Relaxed structures: R-3c Ga2O3(0001) on R-3c CaCO3(0001)

2 cells of Ga2O3(0001) on 2 of CaCO3(0001), with [1-210] along [11-20]; the film is strained by +0.4% and +0.4% in the plane and −0.2% along its normal. The learned potential PET-MAD placed the film on the substrate, for up to three pairs of terminations. DFT then relaxed up to 6 Å on each side of the interface, with the rest of the substrate held and the rest of the film rigid, and the same atoms of each slab alone.

The strained slab of R-3c Ga2O3(0001) alone (32 Ga and 48 O atoms), relaxed in r2SCAN+rVV10:
80
Lattice="-2.5032 4.3357 0 -7.5096 -4.3357 0 0 0 30.24" pbc="T T F"
Ga -7.978 0.642 7.222
Ga -2.971 0.642 7.222
O -6.308 -2.129 7.304
O -8.917 -0.862 7.304
O -3.911 -0.862 7.305
O -6.206 0.58 7.304
O -1.199 0.58 7.305
O -3.804 2.207 7.305
Ga -7.978 -2.249 8.18
Ga -5.475 2.087 8.18
Ga -5.475 -0.804 8.537
Ga -2.971 3.532 8.537
O -7.205 -3.592 9.53
O -4.521 -2.246 9.531
O -7.201 -0.908 9.53
O -2.194 -0.908 9.53
O -4.702 0.743 9.53
O -2.018 2.089 9.53
Ga -7.978 0.641 10.394
Ga -2.972 0.641 10.395
Ga -7.978 -2.249 10.944
Ga -5.475 2.087 10.944
O -6.243 -2.379 11.777
O -8.733 -0.68 11.776
O -3.727 -0.68 11.776
O -6.456 0.648 11.776
O -1.45 0.648 11.776
O -3.739 1.956 11.777
Ga -5.475 -0.804 12.59
Ga -2.972 3.532 12.59
Ga -7.979 0.641 13.183
Ga -2.972 0.641 13.183
O -7.219 -3.825 14.001
O -4.714 -2.119 14
O -6.995 -0.803 14.003
O -1.989 -0.803 14.003
O -4.716 0.51 14.001
O -2.21 2.217 14
Ga -7.978 -2.249 14.822
Ga -5.475 2.087 14.822
Ga -5.475 -0.804 15.414
Ga -2.972 3.532 15.414
O -6.459 -2.249 16.234
O -8.74 -0.933 16.236
O -3.734 -0.933 16.236
O -6.234 0.772 16.233
O -1.227 0.772 16.233
O -3.955 2.086 16.234
Ga -7.978 0.642 17.054
Ga -2.972 0.642 17.054
Ga -7.979 -2.249 17.647
Ga -5.475 2.087 17.647
O -6.995 -3.693 18.467
O -4.716 -2.38 18.465
O -7.217 -0.674 18.464
O -2.21 -0.674 18.464
O -4.492 0.642 18.467
O -2.213 1.955 18.465
Ga -5.474 -0.804 19.292
Ga -2.971 3.532 19.292
Ga -7.978 0.641 19.857
Ga -2.972 0.641 19.857
O -6.253 -2.142 20.71
O -8.934 -0.809 20.709
O -3.928 -0.809 20.709
O -6.246 0.539 20.711
O -1.24 0.538 20.711
O -3.75 2.194 20.71
Ga -7.978 -2.249 21.703
Ga -5.475 2.086 21.703
Ga -5.475 -0.805 22.06
Ga -2.972 3.531 22.06
O -7.245 -3.633 22.941
O -4.536 -2.192 22.942
O -7.147 -0.923 22.939
O -2.14 -0.923 22.939
O -4.742 0.703 22.941
O -2.032 2.143 22.942
Ga -7.979 0.641 23.066
Ga -2.972 0.641 23.066

The interface (14 C, 14 Ca, 32 Ga and 90 O atoms), relaxed in r2SCAN+rVV10:
150
Lattice="-2.5032 4.3357 0 -7.5096 -4.3357 0 0 0 50.4" pbc="T T F"
O -6.296 1.671 6.821
O -7.723 -0.042 6.934
C -7.487 1.228 6.917
O -5.986 -2.305 7.106
Ca -5.353 -0.203 7.877
Ca -7.192 -4.101 8.134
O -1.798 -0.315 9.079
C -2.506 -1.393 9.241
O -4.446 1.788 9.257
O -8.847 -1.484 9.407
O -3.778 -1.274 9.421
C -7.573 -1.455 9.602
O -6.941 -0.341 9.61
O -6.945 -2.558 9.766
Ca -2.572 1.363 10.735
Ca -4.93 -2.81 10.88
O -5.652 -1.118 12.241
O -8.722 0 12.241
C -5.006 0 12.241
O -3.716 0 12.241
C 0 0 12.241
O -5.652 1.118 12.241
O -0.645 1.118 12.241
O -3.149 3.218 12.241
Ca -7.51 -1.445 13.64
Ca -2.503 -1.445 13.64
O -6.297 -2.89 15.038
C -5.006 -2.89 15.038
O -4.361 -1.773 15.038
O -6.864 0.327 15.038
O -1.858 0.327 15.038
O -3.794 1.445 15.038
C -2.503 1.445 15.038
O -1.858 2.563 15.038
Ca -5.006 0 16.437
Ca 0 0 16.437
O -8.155 -2.563 17.835
C -7.51 -1.445 17.835
O -6.219 -1.445 17.835
C -2.503 -1.445 17.835
O -8.155 -0.327 17.835
O -3.149 -0.327 17.835
O -5.652 1.773 17.835
O -3.716 2.89 17.835
Ca -5.006 -2.89 19.234
Ca -2.503 1.445 19.234
O -6.97 -3.187 20.488
O -4.285 -1.061 20.533
O -1.293 -0.114 20.548
C -2.517 4.323 20.539
O -9.3 -1.073 20.567
O -6.224 0.045 20.63
C -4.937 0.037 20.672
O -4.29 1.138 20.859
Ca -7.471 -1.46 21.938
Ca -2.547 -1.327 22.131
O -5.327 -1.624 23.079
O -8.235 0.514 23.109
O -1.332 1.29 23.105
C -4.918 -2.834 23.239
O -6.171 1.313 23.506
C -2.54 1.409 23.535
O -3.167 2.527 23.487
O -3.112 0.345 24.014
Ca -7.487 -4.187 24.724
Ca -5.178 -0.17 24.973
O -6.624 -2.026 25.36
O -8.829 -1.799 25.489
C -7.673 -1.332 25.524
O -7.522 0.001 25.653
Ga -7.846 0.533 27.46
O -4.637 0.478 27.612
O -7.119 -3.878 27.817
O -4.522 -2.23 27.797
O -1.884 -0.993 27.778
Ga -2.856 0.498 27.848
O -6.929 -0.941 28.024
O -2.014 2.051 27.963
Ga -5.352 1.947 28.65
Ga -7.824 -2.391 28.772
Ga -5.359 -0.955 29.092
Ga -2.812 3.407 29.087
O -3.604 -0.971 29.954
O -3.807 1.934 30.022
O -6.278 -2.395 30.107
O -8.631 -1.072 30.146
O -1.081 0.582 30.086
O -6.068 0.651 30.058
Ga -7.819 0.491 30.899
Ga -2.817 0.505 30.929
Ga -7.817 -2.388 31.513
Ga -5.309 1.921 31.462
O -6.841 -3.828 32.336
O -4.54 -2.513 32.293
O -7.057 -0.81 32.317
O -2.063 -0.842 32.29
O -4.327 0.496 32.306
O -2.058 1.798 32.319
Ga -5.316 -0.951 33.122
Ga -2.813 3.384 33.122
Ga -7.82 0.494 33.715
Ga -2.813 0.494 33.715
O -6.076 -2.268 34.535
O -8.805 -0.951 34.533
O -3.799 -0.951 34.533
O -6.075 0.366 34.532
O -1.068 0.366 34.532
O -3.572 2.068 34.535
Ga -7.82 -2.396 35.354
Ga -5.316 1.94 35.354
Ga -5.316 -0.952 35.946
Ga -2.813 3.384 35.946
O -7.061 -3.714 36.768
O -4.331 -2.396 36.765
O -7.06 -1.08 36.766
O -2.054 -1.08 36.766
O -4.558 0.622 36.768
O -1.828 1.94 36.765
Ga -7.82 0.494 37.586
Ga -2.813 0.494 37.586
Ga -7.82 -2.397 38.179
Ga -5.317 1.939 38.179
O -6.075 -2.525 38.996
O -8.579 -0.823 38.999
O -3.572 -0.823 38.999
O -6.302 0.494 38.997
O -1.296 0.494 38.997
O -3.572 1.811 38.996
Ga -5.316 -0.951 39.824
Ga -2.813 3.385 39.824
Ga -7.82 0.494 40.389
Ga -2.813 0.494 40.389
O -7.05 -3.945 41.241
O -4.54 -2.29 41.243
O -6.864 -0.956 41.242
O -1.858 -0.956 41.242
O -4.547 0.391 41.241
O -2.036 2.046 41.243
Ga -7.82 -2.396 42.235
Ga -5.317 1.939 42.235
Ga -5.317 -0.951 42.592
Ga -2.814 3.385 42.592
O -6.256 -2.339 43.472
O -8.652 -1.07 43.473
O -3.645 -1.07 43.473
O -6.05 0.557 43.474
O -1.043 0.557 43.474
O -3.753 1.997 43.472
Ga -7.82 0.494 43.598
Ga -2.814 0.494 43.598
